Relaxed structures: amorphous Hf68Nb17Si15 oxide

A learned potential made each cell by melting and quenching, and DFT then relaxed it at 0 K.

A cell of the glass, with its volume free (Hf22Nb6O69Si5), relaxed in r2SCAN+rVV10:
102
Lattice="10.8997 0 0 0 10.8997 0 0 0 10.8997" pbc="T T T"
O 3.172 10.787 0.363
Hf 6.124 5.512 0.509
Si 8.424 7.674 0.491
O 0.921 3.367 0.717
Hf 1.836 1.306 0.76
O 1.271 8.493 0.903
O 0.038 0.419 0.959
Nb 5.54 1.959 1.028
Nb 3.421 9.044 1.022
O 8.776 6.19 1.197
O 5.365 9.458 1.16
O 7.01 0.722 1.266
O 4.241 5.689 1.317
O 3.416 2.556 1.358
O 6.091 3.649 1.436
Hf 10.301 4.679 1.429
Hf 2.621 4.49 1.463
O 7.835 8.688 1.605
O 0.995 5.642 1.968
O 9.719 2.846 2.445
Nb 6.705 10.064 2.351
O 6.451 6.226 2.507
O 4.851 1.056 2.587
O 3.979 7.873 2.559
Hf 10.416 0.88 2.72
O 2.507 9.817 2.667
O 1.489 1.634 2.823
Hf 0.811 8.457 2.789
O 9.851 7.907 3.145
O 8.603 10.895 3.228
O 3.483 4.294 3.324
Hf 4.617 6.063 3.336
O 9.515 5.042 3.382
Hf 8.261 6.743 3.383
Hf 3.345 2.112 3.614
O 7.513 3.384 3.81
Si 9.117 3.526 3.835
O 0.173 10.162 3.754
O 5.491 9.786 3.886
O 2.036 7.527 4.048
O 7.562 8.608 4.031
Hf 3.558 9.209 4.298
Hf 9.327 9.593 4.697
O 3.524 0.426 4.813
O 5.145 2.404 4.792
O 5.73 4.905 4.923
Si 6.418 3.407 5.011
O 4.87 7.388 4.974
O 9.851 2.907 5.119
O 2.146 2.963 5.259
O 8.255 6.353 5.324
O 10.629 8.141 5.627
Hf 6.386 8.727 5.686
O 6.864 10.767 5.79
Nb 5.195 0.67 5.91
O 2.859 5.628 5.907
Hf 1.501 7.286 5.98
O 2.441 9.038 6.012
O 9.472 0.193 6.066
O 7.202 2.745 6.258
O 0.15 5.674 6.314
Nb 1.458 4.187 6.396
O 8.334 8.798 6.437
O 4.71 9.687 6.463
Hf 4.904 5.835 6.597
Hf 9.352 7.009 6.852
Hf 9.398 2.08 6.981
O 6.441 7.213 7.205
O 5.088 1.485 7.5
O 2.393 0.361 7.56
O 0.242 3.212 7.642
O 5.448 4.312 7.661
O 4.102 7.262 7.835
Hf 3.075 9.352 7.924
Hf 8.869 10.146 7.919
O 8.526 3.54 8.145
O 2.339 4.535 8.053
O 1.755 7.63 8.066
O 7.956 1.103 8.171
O 10.128 8.564 8.25
O 10.524 0.658 8.265
Hf 6.497 2.707 8.38
Si 1.203 0.508 8.63
O 8.927 6.081 8.585
O 7.356 9.154 8.836
Nb 5.926 7.952 8.98
O 4.761 9.361 9.133
Si 8.65 4.672 9.28
Hf 3.032 6.214 9.315
O 1.429 9.931 9.345
Hf 1.012 3.89 9.551
O 1.512 1.783 9.658
O 5.069 6.236 9.829
Hf 0.557 8.091 9.816
O 0.936 6.036 9.874
O 7.222 4.432 10.019
O 5.548 2.055 10.067
O 9.892 4.259 10.28
O 2.883 4.452 10.359
O 3.044 7.907 10.396
O 7.078 7.249 10.573
O 9.718 8.27 10.756

A cell of the glass, with its volume free (Hf22Nb6O69Si5), relaxed in r2SCAN+rVV10:
102
Lattice="10.8043 0 0 0 10.8043 0 0 0 10.8043" pbc="T T T"
Si 10.422 5.929 0.09
O 8.814 3.623 0.388
O 3.399 0.318 0.602
Si 1.865 0.843 0.565
Hf 2.263 3.778 0.636
O 6.376 5.272 0.589
O 5.485 10.203 0.721
Hf 8.443 1.668 0.788
O 3.724 5.169 0.751
O 7.994 7.156 0.946
O 8.573 10.37 0.926
O 0.826 10.49 0.859
O 6.541 1.688 1.405
Hf 7.143 8.996 1.438
O 5.38 7.703 1.518
O 1.931 2.045 1.7
O 9.942 5.773 1.668
O 3.051 8.783 1.731
Hf 7.978 4.886 1.782
O 10.041 1.436 2.054
Hf 4.839 5.948 2.228
Hf 10.191 10.189 2.165
O 0.364 8.409 2.496
Hf 4.314 10.274 2.554
O 8.249 3.111 2.776
O 2.051 4.122 2.847
O 4.566 1.431 2.957
O 5.978 4.435 2.991
O 8.635 8.862 2.979
O 6.269 9.834 3.153
O 3.216 6.48 3.28
Nb 2.161 8.035 3.307
Hf 9.697 7.139 3.353
Hf 6.353 2.334 3.457
O 2.448 0.092 3.591
Hf 2.712 2.133 3.624
O 8.169 5.856 3.584
O 0.767 6.42 3.822
Hf 9.678 2.121 3.969
Si 1.198 4.871 4.032
O 7.824 1.007 4.061
O 5.792 6.951 4.139
O 3.979 8.897 4.107
O 10.192 10.735 4.195
O 10.572 4.086 4.295
O 1.06 1.933 4.765
Hf 7.831 9.913 4.763
O 3.986 2.91 4.92
O 1.495 8.733 4.929
Nb 6.687 5.216 5.033
Si 5.068 8.107 5.023
O 6.99 3.407 5.089
O 9.189 8.006 5.248
Hf 1.21 10.672 5.304
O 1.922 4.712 5.493
O 6.066 9.209 5.739
O 9.586 2.332 5.945
O 5.063 5.189 5.915
O 5.668 1.133 6.232
O 7.785 5.936 6.308
O 4.248 7.573 6.332
Hf 0.214 3.687 6.499
Hf 3.629 3.946 6.532
O 2.877 0.032 6.559
O 8.352 10.545 6.561
O 10.397 5.643 6.83
Nb 9.276 7.102 6.931
O 0.316 0.518 7.122
Hf 4.743 10.445 7.272
O 1.96 2.924 7.372
Si 6.147 1.983 7.539
Hf 9.211 1.16 7.597
O 7.629 2.591 7.553
O 1.929 7.382 7.66
O 5.005 3.115 7.853
O 10.405 8.345 7.897
Nb 3.715 7.117 8.102
O 10.082 3.262 8.214
Hf 1.955 1.082 8.265
O 3.663 5.215 8.323
O 8.008 7.524 8.327
O 6.146 0.683 8.616
O 4.542 8.909 8.58
O 3.817 0.707 8.827
O 6.893 5.117 8.841
Nb 1.032 8.304 9.141
Hf 8.366 3.7 9.212
O 1.465 10.051 9.167
O 8.838 1.48 9.623
O 5.157 6.714 9.679
Hf 5.139 4.485 9.784
O 9.162 5.676 9.855
Nb 7.266 6.824 9.903
O 2.793 7.661 9.912
O 6.464 2.873 9.981
O 1.521 1.867 10.124
O 6.627 8.6 10.224
Hf 5.171 1.276 10.443
O 3.942 2.925 10.55
O 0.092 7.463 10.588
O 0.838 4.886 10.676
Hf 4.483 8.533 10.671

A cell of the glass, with its volume free (Hf23Nb4O66Si5), relaxed in r2SCAN+rVV10:
98
Lattice="10.8114 0 0 0 10.8114 0 0 0 10.8114" pbc="T T T"
O 4.964 1.225 0.146
Hf 7.483 1.754 0.102
O 9.374 2.495 0.182
Nb 7.782 8.85 0.27
O 2.99 4.849 0.431
Nb 3.504 2.815 0.642
O 9.144 10.168 0.565
Si 10.763 9.853 0.668
O 0.535 0.505 0.994
O 10.659 6.122 0.992
O 6.301 9.935 1.017
O 1.387 3.213 1.088
O 8.125 7.453 1.433
Hf 4.317 10.573 1.458
O 4.831 3.436 1.803
O 3.119 1.427 1.938
Hf 1.534 5.162 1.859
O 0.123 8.901 1.978
O 7.087 1.787 2.113
O 7.961 4.503 2.065
O 2.357 7.052 2.275
Hf 9.104 5.979 2.453
O 2.746 9.878 2.574
Hf 6.416 3.836 3.039
O 10.687 4.636 3.076
O 5.747 5.734 3.156
O 5.117 0.215 3.292
Si 6.599 0.837 3.329
Nb 1.447 8.543 3.302
O 2.626 4.815 3.502
O 0.79 2.115 3.598
Hf 3.94 6.514 3.644
Hf 2.308 0.877 3.701
O 7.661 10.578 3.893
Si 10.713 3.347 4.128
O 8.572 6.629 4.26
O 0.196 7.615 4.347
O 9.194 2.967 4.445
O 5.41 7.895 4.351
O 1.082 10.166 4.43
O 6.38 2.042 4.464
O 3.49 2.303 4.564
O 2.938 8.059 4.628
O 6.924 4.428 5.008
Hf 6.698 6.467 5.124
O 4.247 5.511 5.348
O 0.736 3.909 5.459
Hf 2.881 4.099 5.505
Si 7.52 10.219 5.494
O 3.382 10.625 5.621
O 7.974 8.725 5.761
Hf 4.782 1.327 5.884
Hf 9.699 7.608 5.888
O 5.932 10.32 5.935
Hf 7.904 2.898 6.012
Hf 4.446 8.731 5.989
O 8.348 0.63 6.231
Hf 1.593 9.833 6.428
O 1.117 1.145 6.713
O 5.698 7.27 6.721
O 8.176 6.376 6.828
O 10.435 9.501 6.788
O 6.301 2.125 6.946
O 3.745 2.832 6.921
O 10.768 6.318 6.86
O 9.667 2.806 7.136
O 2.54 8.221 7.122
O 2.207 4.827 7.328
Hf 10.079 0.787 7.362
Hf 0.214 4.433 7.443
O 7.453 4.118 7.683
O 4.595 9.053 8.122
O 4.494 0.954 8.167
Si 8.108 5.507 8.221
O 4.85 5.177 8.287
O 2.144 10.409 8.343
Hf 2.53 1.631 8.36
Hf 5.564 3.293 8.409
Hf 5.577 7.143 8.684
O 9.612 5.305 8.898
O 1.015 3.28 9.03
O 10.564 0.871 9.224
Hf 3.015 5.222 9.192
Hf 2.588 8.6 9.2
O 7.166 6.131 9.339
O 1.457 6.641 9.27
Hf 5.382 10.458 9.444
O 7.246 0.436 9.481
O 3.764 3.234 9.488
O 3.859 7.023 9.697
O 8.988 8.162 9.707
O 6.468 8.659 9.68
Hf 10.462 6.931 9.985
O 6.586 3.211 10.078
O 2.331 1.437 10.302
O 0.68 8.902 10.32
O 3.783 9.603 10.568
Nb 0.349 2.066 10.669

A cell of the glass, with its volume free (Hf22Nb6O69Si5), relaxed in r2SCAN+rVV10:
102
Lattice="11.1161 0 0 0 11.1161 0 0 0 11.1161" pbc="T T T"
O 9.337 0.301 0.016
O 0.704 5.288 0.057
O 5.953 3.351 0.224
Si 4.291 7.451 0.579
O 7.36 9.407 0.657
O 0.127 2.131 0.776
O 10.218 8.2 0.773
O 4.427 9.015 0.872
O 4.584 0.972 1.034
Si 9.738 1.544 1.001
Hf 0.841 7.202 1.026
O 8.744 2.807 1.138
O 3.088 3.575 1.06
O 2.991 6.657 1.198
Hf 5.803 10.387 1.428
Nb 7.256 6.283 1.485
O 5.376 6.683 1.709
Hf 6.926 2.827 1.822
O 7.099 0.818 1.943
O 1.497 8.767 2.089
Hf 3.309 1.892 2.38
Hf 3.974 5.152 2.426
O 9.762 0.814 2.509
O 7.422 4.768 2.49
O 11.114 5.957 2.488
O 8.324 7.435 2.536
O 1.983 0.295 2.595
O 4.963 3.356 2.754
O 1.502 2.754 3.062
Si 1.764 9.888 3.166
O 2.384 4.992 3.406
O 6.03 10.064 3.351
Nb 0.571 4.557 3.542
Hf 7.977 0.369 3.746
Hf 0.256 1.325 3.786
O 10.243 3.186 3.788
O 7.29 2.482 4.011
O 8.797 9.662 3.972
O 4.149 1.548 4.147
O 0.455 10.244 4.114
O 2.989 9.534 4.206
O 4.848 5.387 4.289
Nb 8.676 7.712 4.398
Hf 5.317 3.315 4.847
O 8.869 5.913 4.779
O 2.209 7.118 4.79
Hf 8.595 3.919 4.867
O 10.568 8.018 4.915
O 9.683 0.665 5.075
O 6.839 7.823 5.074
O 0.297 5.059 5.282
Hf 5.672 9.694 5.33
O 1.382 1.217 5.426
Si 2.904 8.418 5.419
O 7.01 0.101 5.5
Nb 10.23 10.019 5.569
O 6.747 4.524 5.691
O 4.436 8.028 5.805
O 3.514 3.42 5.879
Hf 5.687 6.296 5.949
Hf 3.241 1.298 5.975
Hf 0.734 6.84 6.087
O 4.252 10.74 6.201
O 8.84 8.816 6.368
O 5.555 2.006 6.515
O 9.32 3.433 6.522
O 1.881 8.726 6.654
O 10.774 10.388 7.293
O 4.552 5.513 7.406
O 6.328 9.779 7.392
Nb 6.482 0.69 7.491
O 1.807 5.754 7.475
Hf 3.038 4.15 7.727
O 8.167 1.357 7.768
O 6.679 6.845 7.786
O 2.923 1.915 7.926
O 11.038 7.481 7.85
Hf 7.811 8.543 8.028
Hf 8.788 3.647 8.417
Hf 0.968 9.1 8.638
O 6.914 4.033 8.716
O 0.519 1.291 8.901
O 9.856 5.223 8.853
O 2.38 10.539 8.887
Si 2.069 0.992 9.017
Hf 9.762 0.574 9.058
O 1.47 3.966 9.12
Hf 0.527 5.866 9.141
O 8.254 10.215 9.095
O 5.615 1.023 9.175
Hf 5.766 5.529 9.159
O 4.23 4.003 9.378
O 9.495 2.422 9.721
O 8.641 7.836 9.732
O 10.718 9.883 9.816
O 1.254 7.642 10.103
O 4.694 6.906 10.256
O 2.621 1.709 10.412
Hf 4.661 2.272 10.367
O 7.214 5.923 10.848
Nb 9.068 9.245 10.851
Hf 1.375 3.376 11.022

A cell of the glass, with its volume free (Hf22Nb6O67Si4), relaxed in r2SCAN+rVV10:
99
Lattice="10.7791 0 0 0 10.7791 0 0 0 10.7791" pbc="T T T"
Hf 2.041 0.434 0.478
Nb 6.768 9.504 0.465
O 1.472 7.761 0.614
O 0.11 10.501 0.634
O 0.746 4.591 0.814
Hf 8.114 2.436 0.874
O 6.04 2.595 1.031
O 1.528 2.318 1.124
Nb 0.051 6.404 1.125
O 3.981 7.32 1.098
O 8.441 9.159 1.175
O 3.804 3.963 1.431
O 9.234 6.131 2.02
O 2.596 10.027 2.022
O 5.799 9.576 2.098
O 9.114 3.411 2.219
O 8.694 0.912 2.256
Hf 2.005 3.87 2.35
Hf 2.497 7.861 2.385
Hf 9.937 9.971 2.355
O 10.744 8.059 2.488
O 1.747 5.951 2.624
Hf 5.161 3.035 2.825
O 0.389 0.624 3.221
O 3.224 2.035 3.259
O 6.58 4.379 3.25
Hf 9.68 2.111 3.542
O 7.057 7.536 3.552
O 6.092 1.577 3.712
Hf 9.137 7.26 3.681
O 4.222 7.427 3.716
Nb 5.701 8.71 3.814
Hf 2.418 0.226 3.853
O 0.728 3.294 3.974
O 9.064 9.265 4.1
O 1.972 8.897 4.199
O 3.94 4.32 4.425
O 4.275 10.261 4.466
Si 7.38 4.57 4.639
O 8.669 5.584 4.813
O 8.234 3.13 4.908
O 6.767 9.81 5.033
O 10.575 7.158 5.133
O 9.467 0.841 5.256
Hf 5.585 0.719 5.366
Hf 4.493 6.206 5.355
Si 0.946 3.485 5.577
O 1.609 0.622 5.694
O 6.262 5.093 5.686
Si 3.924 3.61 5.94
O 5.546 7.793 5.939
Hf 1.315 8.212 5.917
O 4.928 2.435 6.121
O 0.557 4.942 6.053
O 2.685 6.673 6.113
Hf 8.548 9.858 6.075
Si 0.089 0.59 6.259
O 2.378 3.217 6.256
O 10.649 9.69 6.275
O 0 2.44 6.358
O 7.279 0.968 6.589
O 8.473 7.744 6.574
Hf 9.716 6.046 6.684
Hf 8.726 2.448 6.792
O 4.066 4.834 7.022
O 4.808 0.148 7.448
O 8.562 4.435 7.379
O 2.39 9.072 7.519
O 9.811 0.744 7.633
O 0.576 6.964 7.647
Hf 6.685 7.806 7.565
Hf 2.09 5.335 7.787
O 7.391 9.656 7.925
O 6.899 6.098 8.46
O 4.801 8.088 8.527
Nb 3.838 9.7 8.519
Hf 6.547 0.738 8.611
O 7.841 2.392 8.583
O 0.477 4.418 8.563
O 5.564 2.657 9.021
Nb 7.001 4.242 8.956
O 10.446 9.303 9.052
O 2.766 6.572 9.219
Hf 1.07 8.025 9.417
O 1.08 1.211 9.494
O 2.796 3.732 9.452
Hf 9.979 0.305 9.68
O 5.452 10.312 9.883
O 5.312 4.895 10.048
O 2.624 9.649 9.973
Hf 0.737 3.179 10.066
O 10.37 6.74 10.163
Hf 4.637 6.767 10.192
O 7.837 0.381 10.301
O 9.729 2.297 10.444
Nb 4.283 3.118 10.424
O 7.898 4.241 10.468
O 6.413 7.869 10.521
O 3.752 1.38 10.666

A cell of the glass, with its volume free (Hf22Nb6O69Si5), relaxed in r2SCAN+rVV10:
102
Lattice="10.9153 0 0 0 10.9153 0 0 0 10.9153" pbc="T T T"
O 6.543 3.957 0.081
Nb 10.39 8.83 0.143
O 1.056 9.996 0.082
O 0.373 1.899 0.192
Hf 1.982 3.208 0.26
O 8.686 5.501 0.297
Hf 4.568 1.453 0.371
Hf 7.379 6.925 0.429
O 4.041 3.35 0.657
O 0.444 7.337 0.676
Hf 6.483 9.881 0.746
O 2.657 1.274 0.859
O 3.015 8.12 0.867
O 8.817 8.188 1.22
Nb 2.148 6.567 1.33
O 5.903 0.774 1.609
O 5.894 8.106 1.619
O 8.385 1.93 1.711
Hf 8.11 3.897 1.678
Hf 0.907 0.495 1.764
O 1.16 4.369 1.756
O 10.38 9.928 1.937
O 6.791 5.827 2.091
O 7.751 10.154 2.307
O 4.126 5.964 2.364
Si 5.532 6.777 2.585
O 9.649 4.313 2.879
O 0.393 2.147 2.963
Si 0.232 3.803 3.005
O 1.838 6.465 3.147
Hf 7.317 1.078 3.157
Nb 9.123 8.902 3.227
O 1.989 0.213 3.334
O 6.907 3.189 3.336
O 3.219 3.029 3.688
O 9.232 7.041 3.692
Hf 3.03 4.973 3.997
O 5.668 7.289 4.083
O 5.719 0.892 4.41
O 1.038 4.101 4.405
O 10.71 9.077 4.365
O 8.786 0.621 4.529
Hf 1.905 1.836 4.542
O 7.894 9.135 4.589
Si 6.608 4.057 4.66
O 5.089 4.677 4.733
O 7.645 5.277 4.687
Si 8.905 6.189 5.051
Si 4.793 0.219 5.511
O 4.935 9.537 5.538
Hf 6.426 8.248 5.61
O 3.296 0.826 5.741
O 0.489 0.46 5.777
O 9.711 2.774 5.778
O 10.059 5.46 5.906
O 2.983 5.657 5.946
Nb 0.549 9.393 6.021
O 6.8 3.277 6.067
Nb 9.514 0.984 6.186
O 8.383 7.196 6.292
O 2.249 8.73 6.3
O 1.696 2.723 6.546
Hf 4.717 4.958 6.776
O 5.83 6.658 6.777
O 0.132 7.728 6.937
O 5.384 0.62 7.038
Hf 0.026 3.808 6.975
O 4.416 3.025 7.118
O 9.883 10.021 7.187
O 8.003 0.708 7.395
Hf 2.055 6.959 7.476
Hf 6.391 2.302 7.745
O 6.652 9.044 7.676
Hf 3.007 1.826 7.798
Hf 9.642 6.562 7.838
O 0.715 5.533 7.949
O 10.534 2.076 8.167
O 9.342 4.573 8.241
O 3.924 5.916 8.43
O 6.043 4.338 8.531
Hf 8.354 9.833 8.619
Hf 5.807 7.274 8.694
Hf 5.188 10.418 8.716
O 3.054 10.882 8.708
O 4.331 8.596 8.85
O 7.887 2.535 9.052
O 7.735 6.369 9.054
O 1.764 7.954 9.14
O 4.951 1.705 9.298
O 2.502 3.099 9.266
O 9.635 8.186 9.328
Nb 7.965 4.41 9.64
O 6.885 10.907 9.745
Hf 9.686 1.712 9.905
Hf 4.627 4.667 10.142
O 6.969 8.547 10.128
Hf 2.753 9.292 10.115
O 9.441 10.602 10.186
O 5.499 6.384 10.519
O 9.229 3.409 10.819
O 4.583 10.277 10.809
O 2.701 5.306 10.876
